Relaxed structures: Fm-3m VN(100) on I4/mmm Ca4Bi2O(001)

5 cells of VN(100) on 2 of Ca4Bi2O(001), with [031] along [1-10]; the film is strained by +3.0% and +3.0% in the plane and −1.4% along its normal. The learned potential PET-MAD placed the film on the substrate, for up to three pairs of terminations. DFT then relaxed up to 6 Å on each side of the interface, with the rest of the substrate held and the rest of the film rigid, and the same atoms of each slab alone.

The interface (12 Bi, 24 Ca, 30 N, 6 O and 30 V atoms), relaxed in r2SCAN+rVV10:
102
Lattice="4.7218 4.7218 0 -4.7218 4.7218 0 0 0 48" pbc="T T F"
Ca -0.003 4.722 6.843
Ca 4.719 4.722 6.843
Bi 2.355 2.361 6.987
Bi 2.355 7.083 6.987
O -0.001 4.72 9.305
O 4.721 4.72 9.305
Ca 0 2.36 9.37
Ca -2.363 4.721 9.368
Ca 2.358 4.721 9.368
Ca -0.001 7.082 9.37
Bi -2.361 2.361 11.687
Bi 2.361 2.361 11.687
Ca 0 0 12.059
Ca 0 4.722 12.059
Ca -2.361 2.361 14.917
Ca 2.361 2.361 14.917
Bi 0 0 15.288
Bi 0 4.722 15.288
O -2.361 2.361 17.604
Ca 0 2.361 17.604
O 2.361 2.361 17.604
Ca -2.361 4.722 17.604
Ca 2.361 4.722 17.604
Ca 0 7.083 17.604
Bi 0 0 19.921
Bi 0 4.722 19.921
Ca -2.361 2.361 20.292
Ca 2.361 2.361 20.292
Ca 0 0 23.15
Ca 0 4.722 23.15
Bi -2.361 2.361 23.521
Bi 2.361 2.361 23.521
O -0.01 4.733 25.701
Ca 0.008 7.082 25.749
Ca -0.007 2.371 25.848
O -4.706 4.715 25.768
Ca -2.353 4.734 25.806
Ca 2.355 4.715 25.804
Bi -2.303 2.305 28.145
Bi 2.312 2.413 28.125
Ca 0.061 9.264 28.536
Ca -0.064 5.016 28.588
N -0.693 5.935 30.892
N 0.133 8.904 30.897
N 1.94 5.026 31.003
N 1.042 2.239 31.131
N -1.65 3.296 31.085
V 1.337 7.014 31.088
V -1.7 7.742 31.093
V -1.045 1.366 31.189
V -2.6 5.322 31.192
V 0.232 3.97 31.326
V -0.944 6.122 32.893
V 0.05 8.766 32.879
V 2.064 5.313 32.992
N -0.726 1.292 33.111
V -1.798 3.075 33.11
N 2.952 3.289 33.101
N 0.141 4.159 33.126
N -2.728 5.03 33.089
N 0.987 7.012 33.059
V 1.257 2.221 33.169
N 2.063 5.043 35.049
N -0.731 6.067 35.027
V -1.012 1.375 35.11
N 0.973 2.296 35.125
V 2.91 2.968 35.137
N -1.735 3.302 35.109
V -2.669 5.271 35.11
V 1.229 6.966 35.135
N 0.153 8.877 35.133
V 0.242 4.395 35.18
N -0.821 1.323 37.094
V 1.067 2.267 37.094
V -1.766 3.212 37.094
N 2.956 3.212 37.094
N 0.123 4.156 37.094
N -2.71 5.1 37.094
V 2.012 5.1 37.094
V -0.821 6.045 37.094
N 1.067 6.989 37.094
V 0.123 8.878 37.094
N 1.08 2.274 39.108
N -1.753 3.218 39.108
N 2.024 5.107 39.108
N -0.809 6.051 39.108
N 0.135 8.884 39.108
V -0.809 1.331 39.18
V 2.968 3.22 39.18
V 0.135 4.164 39.18
V -2.698 5.109 39.18
V 1.08 6.997 39.18
V 1.072 2.268 40.976
V -1.762 3.213 40.976
V 2.016 5.101 40.976
V -0.817 6.046 40.976
V 0.127 8.879 40.976
N -0.811 1.326 41.194
N 2.966 3.214 41.194
N 0.133 4.159 41.194
N -2.7 5.103 41.194
N 1.077 6.992 41.194

The strained slab of Fm-3m VN(100) alone (30 N and 30 V atoms), relaxed in r2SCAN+rVV10:
60
Lattice="4.7218 4.7218 0 -4.7218 4.7218 0 0 0 24" pbc="T T F"
N 1.335 1.838 6.852
N -1.425 2.762 6.94
N 2.235 4.659 6.852
N 0.431 8.444 6.873
N -0.585 5.636 6.971
V -0.664 0.719 7.118
V 0.571 3.591 7.113
V -2.434 4.886 7.107
V 1.462 6.715 7.126
V -1.506 7.483 7.149
V 1.543 1.796 8.917
V -1.519 2.587 8.948
N 0.495 3.687 8.948
V 2.354 4.851 8.897
N -0.408 0.864 9.025
N -2.345 4.575 9.025
V -0.704 5.671 9.009
N 1.281 6.556 9.016
N -1.406 7.599 9.016
V 0.575 8.524 8.96
N 1.317 1.784 10.966
N -1.412 2.884 10.985
N 2.341 4.576 10.968
N -0.405 5.562 11.01
V -1.485 7.337 11.007
N 0.463 8.418 11.045
V -0.759 0.976 11.069
V 0.625 3.616 11.074
V -2.329 4.875 11.086
V 1.57 6.537 11.058
N -0.502 0.889 13.009
V 1.386 1.833 13.009
V -1.447 2.777 13.009
N 0.442 3.722 13.009
N -2.391 4.666 13.009
V 2.331 4.666 13.009
V -0.502 5.611 13.009
N 1.386 6.555 13.009
N -1.447 7.499 13.009
V 0.442 8.444 13.009
N 1.399 1.84 15.024
N -1.434 2.784 15.024
N 2.343 4.673 15.024
N -0.49 5.617 15.024
N 0.454 8.45 15.024
V -0.49 0.897 15.096
V 0.454 3.73 15.096
V -2.379 4.675 15.096
V 1.399 6.563 15.096
V -1.434 7.508 15.096
V 1.391 1.834 16.892
V -1.443 2.779 16.892
V 2.335 4.668 16.892
V -0.498 5.612 16.892
V 0.446 8.445 16.892
N -0.492 0.892 17.11
N 0.452 3.725 17.11
N -2.381 4.669 17.11
N 1.397 6.558 17.11
N -1.437 7.502 17.11
